Relaxed structures: I4/mmm Pt2Si(112) on R-3m PdCoO2(01-12)

3 cells of Pt2Si(112) on 4 of PdCoO2(01-12), with [1-10] along [2-1-10]; the film is strained by +1.2% and +0.3% in the plane and −0.6% along its normal. The learned potential PET-MAD placed the film on the substrate, for up to three pairs of terminations. DFT then relaxed up to 6 Å on each side of the interface, with the rest of the substrate held and the rest of the film rigid, and the same atoms of each slab alone.

The strained slab of I4/mmm Pt2Si(112) alone (36 Pt and 18 Si atoms), relaxed in r2SCAN+rVV10:
54
Lattice="5.634 0 0 0 12.266 0 0 0 24" pbc="T T F"
Si 4.699 0.931 6.984
Si 4.699 5.02 6.984
Si 4.699 9.108 6.984
Pt 0.408 2.975 7.118
Pt 3.356 2.975 7.118
Pt 0.408 7.064 7.118
Pt 3.356 7.064 7.118
Pt 0.408 11.153 7.118
Pt 3.356 11.153 7.118
Pt 0.488 0.933 9.038
Pt 3.274 0.933 9.038
Si 1.881 2.978 8.985
Pt 0.488 5.022 9.038
Pt 3.274 5.022 9.038
Si 1.881 7.066 8.985
Pt 0.488 9.111 9.038
Pt 3.274 9.11 9.038
Si 1.881 11.155 8.985
Si 4.698 0.937 10.993
Pt 0.468 2.981 11.007
Pt 3.294 2.981 11.007
Si 4.698 5.026 10.993
Pt 0.468 7.07 11.007
Pt 3.294 7.069 11.007
Si 4.698 9.114 10.993
Pt 0.468 11.158 11.007
Pt 3.294 11.158 11.007
Pt 0.475 0.94 12.995
Pt 3.285 0.94 12.995
Si 1.881 2.983 13.001
Pt 0.475 5.029 12.995
Pt 3.285 5.028 12.995
Si 1.881 7.071 13.001
Pt 0.475 9.118 12.995
Pt 3.285 9.117 12.995
Si 1.881 11.16 13.001
Si 4.699 0.962 15.043
Pt 0.46 3.01 14.97
Pt 3.3 3.011 14.97
Si 4.699 5.051 15.043
Pt 0.46 7.098 14.97
Pt 3.3 7.099 14.97
Si 4.699 9.139 15.043
Pt 0.46 11.187 14.97
Pt 3.3 11.188 14.97
Pt 0.524 0.975 16.906
Pt 3.246 0.977 16.907
Pt 0.524 5.064 16.906
Pt 3.246 5.066 16.907
Pt 0.524 9.152 16.906
Pt 3.246 9.154 16.907
Si 1.884 3.021 17.025
Si 1.884 7.11 17.025
Si 1.884 11.199 17.025
